Relaxed structures from a DFT study of CH4 adsorbed on Al/Sc-terminated Al3Sc(111)

They can include metastable forms and reference structures, such as a clean host or a free molecule. Learned potentials proposed many of the starting structures, and made any amorphous part.

A slab (Al48CH4Sc16), relaxed in rev-vdW-DF2 with the first 32 atoms held:
69
Lattice="11.5808 0 0 -5.7904 10.0292 0 0 0 25" pbc="T T F"
Sc 0 0 6
Al 2.895 0 6
Sc 5.79 0 6
Al 8.686 0 6
Al -1.448 2.507 6
Al 1.448 2.507 6
Al 4.343 2.507 6
Al 7.238 2.507 6
Sc -2.895 5.015 6
Al 0 5.015 6
Sc 2.895 5.015 6
Al 5.79 5.015 6
Al -4.343 7.522 6
Al -1.448 7.522 6
Al 1.448 7.522 6
Al 4.343 7.522 6
Al 1.448 0.836 8.364
Al 4.343 0.836 8.364
Al 7.238 0.836 8.364
Al 10.133 0.836 8.364
Sc 0 3.343 8.364
Al 2.895 3.343 8.364
Sc 5.79 3.343 8.364
Al 8.686 3.343 8.364
Al -1.448 5.85 8.364
Al 1.448 5.85 8.364
Al 4.343 5.85 8.364
Al 7.238 5.85 8.364
Sc -2.895 8.358 8.364
Al 0 8.358 8.364
Sc 2.895 8.358 8.364
Al 5.79 8.358 8.364
Sc 2.89 1.672 10.715
Sc 8.681 1.674 10.717
Sc -0.005 6.689 10.715
Sc 5.788 6.69 10.715
Al -0.004 1.71 10.774
Al 5.786 1.71 10.772
Al -1.427 4.166 10.766
Al 1.424 4.168 10.784
Al 4.353 4.173 10.777
Al 7.203 4.164 10.772
Al -2.899 6.723 10.769
Al 2.893 6.712 10.784
Al -4.323 9.182 10.764
Al -1.481 9.178 10.769
Al 1.469 9.182 10.765
Al 4.308 9.178 10.774
Sc -0.002 0.001 13.057
Sc 5.787 0.002 13.057
Sc 2.891 5.017 13.134
Sc 8.682 5.017 13.057
Al -1.431 2.525 13.242
Al 1.426 2.509 13.245
Al 4.366 2.517 13.214
Al -0.021 4.984 13.214
Al 5.793 4.99 13.216
Al -4.325 7.543 13.238
Al 4.331 7.539 13.245
Al 1.463 7.556 13.212
Al -2.904 10.003 13.238
Al 2.889 10.007 13.242
Al 7.222 2.517 13.258
Al -1.464 7.531 13.255
H 3.657 4.513 15.637
H 2.128 5.516 15.628
C 2.891 5.018 16.251
H 2.394 4.267 16.875
H 3.385 5.778 16.868

A slab (Al48CH4Sc16), relaxed in rev-vdW-DF2 with the first 32 atoms held:
69
Lattice="11.5808 0 0 -5.7904 10.0292 0 0 0 25" pbc="T T F"
Sc 0 0 6
Al 2.895 0 6
Sc 5.79 0 6
Al 8.686 0 6
Al -1.448 2.507 6
Al 1.448 2.507 6
Al 4.343 2.507 6
Al 7.238 2.507 6
Sc -2.895 5.015 6
Al 0 5.015 6
Sc 2.895 5.015 6
Al 5.79 5.015 6
Al -4.343 7.522 6
Al -1.448 7.522 6
Al 1.448 7.522 6
Al 4.343 7.522 6
Al 1.448 0.836 8.364
Al 4.343 0.836 8.364
Al 7.238 0.836 8.364
Al 10.133 0.836 8.364
Sc 0 3.343 8.364
Al 2.895 3.343 8.364
Sc 5.79 3.343 8.364
Al 8.686 3.343 8.364
Al -1.448 5.85 8.364
Al 1.448 5.85 8.364
Al 4.343 5.85 8.364
Al 7.238 5.85 8.364
Sc -2.895 8.358 8.364
Al 0 8.358 8.364
Sc 2.895 8.358 8.364
Al 5.79 8.358 8.364
Sc 2.89 1.674 10.718
Sc 8.681 1.672 10.715
Sc -0.003 6.69 10.715
Sc 5.785 6.689 10.714
Al -0.004 1.71 10.772
Al 5.787 1.71 10.774
Al -1.437 4.173 10.777
Al 1.412 4.163 10.772
Al 4.363 4.166 10.765
Al 7.214 4.168 10.784
Al -2.898 6.712 10.784
Al 2.892 6.723 10.769
Al -4.322 9.182 10.766
Al -1.482 9.178 10.774
Al 1.468 9.182 10.764
Al 4.309 9.178 10.769
Sc 5.789 0.001 13.057
Sc 11.577 0.002 13.057
Sc 2.892 5.016 13.057
Sc 8.682 5.017 13.135
Al -1.425 2.517 13.215
Al 4.359 2.524 13.242
Al 7.217 2.509 13.244
Al 0.003 4.99 13.215
Al 5.769 4.984 13.213
Al -1.46 7.539 13.245
Al 1.466 7.543 13.239
Al -4.327 7.555 13.214
Al -2.902 10.007 13.242
Al 2.886 10.003 13.239
Al 1.431 2.517 13.258
Al 4.326 7.531 13.255
H -2.1 4.568 15.635
H 7.884 5.46 15.627
C 8.678 5.012 16.249
H 8.233 4.222 16.865
H -2.467 5.799 16.875

A slab (Al48CH4Sc16), relaxed in rev-vdW-DF2 with the first 32 atoms held:
69
Lattice="11.5808 0 0 -5.7904 10.0292 0 0 0 25" pbc="T T F"
Sc 0 0 6
Al 2.895 0 6
Sc 5.79 0 6
Al 8.686 0 6
Al -1.448 2.507 6
Al 1.448 2.507 6
Al 4.343 2.507 6
Al 7.238 2.507 6
Sc -2.895 5.015 6
Al 0 5.015 6
Sc 2.895 5.015 6
Al 5.79 5.015 6
Al -4.343 7.522 6
Al -1.448 7.522 6
Al 1.448 7.522 6
Al 4.343 7.522 6
Al 1.448 0.836 8.364
Al 4.343 0.836 8.364
Al 7.238 0.836 8.364
Al 10.133 0.836 8.364
Sc 0 3.343 8.364
Al 2.895 3.343 8.364
Sc 5.79 3.343 8.364
Al 8.686 3.343 8.364
Al -1.448 5.85 8.364
Al 1.448 5.85 8.364
Al 4.343 5.85 8.364
Al 7.238 5.85 8.364
Sc -2.895 8.358 8.364
Al 0 8.358 8.364
Sc 2.895 8.358 8.364
Al 5.79 8.358 8.364
Sc 2.893 1.676 10.715
Sc 8.68 1.675 10.715
Sc -0.005 6.689 10.717
Sc 5.786 6.686 10.715
Al -0.003 1.698 10.784
Al 5.787 1.708 10.769
Al -1.426 4.167 10.766
Al 1.413 4.163 10.774
Al 4.363 4.167 10.764
Al 7.205 4.163 10.769
Al -2.899 6.724 10.772
Al 2.892 6.724 10.774
Al -4.332 9.188 10.777
Al -1.483 9.178 10.772
Al 1.468 9.181 10.765
Al 4.319 9.183 10.784
Sc 5.787 0.002 13.057
Sc 11.578 0.002 13.134
Sc 2.894 5.016 13.057
Sc 8.682 5.016 13.057
Al -1.431 2.541 13.214
Al 1.436 2.525 13.245
Al 4.361 2.528 13.239
Al -0.007 4.992 13.242
Al 5.782 4.988 13.239
Al -4.32 7.532 13.215
Al 1.464 7.539 13.242
Al 4.322 7.524 13.245
Al -2.892 10.004 13.214
Al 2.874 9.999 13.213
Al 7.222 2.517 13.255
Al -1.464 7.531 13.258
H 10.78 0.437 15.627
H -4.982 9.597 15.635
C 0.002 0.004 16.249
H 0.429 0.802 16.869
H 5.361 9.242 16.872

A slab (Al48CH4Sc16), relaxed in rev-vdW-DF2 with the first 32 atoms held:
69
Lattice="11.5808 0 0 -5.7904 10.0292 0 0 0 25" pbc="T T F"
Sc 0 0 6
Al 2.895 0 6
Sc 5.79 0 6
Al 8.686 0 6
Al -1.448 2.507 6
Al 1.448 2.507 6
Al 4.343 2.507 6
Al 7.238 2.507 6
Sc -2.895 5.015 6
Al 0 5.015 6
Sc 2.895 5.015 6
Al 5.79 5.015 6
Al -4.343 7.522 6
Al -1.448 7.522 6
Al 1.448 7.522 6
Al 4.343 7.522 6
Al 1.448 0.836 8.364
Al 4.343 0.836 8.364
Al 7.238 0.836 8.364
Al 10.133 0.836 8.364
Sc 0 3.343 8.364
Al 2.895 3.343 8.364
Sc 5.79 3.343 8.364
Al 8.686 3.343 8.364
Al -1.448 5.85 8.364
Al 1.448 5.85 8.364
Al 4.343 5.85 8.364
Al 7.238 5.85 8.364
Sc -2.895 8.358 8.364
Al 0 8.358 8.364
Sc 2.895 8.358 8.364
Al 5.79 8.358 8.364
Sc 2.89 1.675 10.714
Sc 8.683 1.676 10.715
Sc -0.005 6.686 10.715
Sc 5.785 6.689 10.718
Al -0.004 1.708 10.769
Al 5.787 1.698 10.784
Al -1.428 4.167 10.764
Al 1.414 4.164 10.769
Al 4.364 4.167 10.766
Al 7.203 4.163 10.774
Al -2.899 6.724 10.774
Al 2.891 6.724 10.772
Al -4.322 9.181 10.765
Al -1.472 9.183 10.784
Al 1.458 9.188 10.777
Al 4.307 9.178 10.772
Sc 5.786 0.002 13.134
Sc 11.577 0.002 13.057
Sc 2.891 5.017 13.057
Sc 8.684 5.016 13.057
Al -1.43 2.528 13.239
Al 4.358 2.541 13.214
Al 7.225 2.525 13.245
Al -0.009 4.989 13.239
Al 5.783 4.992 13.242
Al -4.327 7.539 13.242
Al -1.469 7.524 13.245
Al 1.47 7.532 13.217
Al -2.917 9.999 13.212
Al 2.897 10.005 13.215
Al 1.431 2.517 13.255
Al 4.326 7.531 13.258
H 4.971 0.432 15.627
H 0.798 9.608 15.643
C 5.774 0.005 16.253
H 6.188 0.804 16.878
H -0.445 9.236 16.87
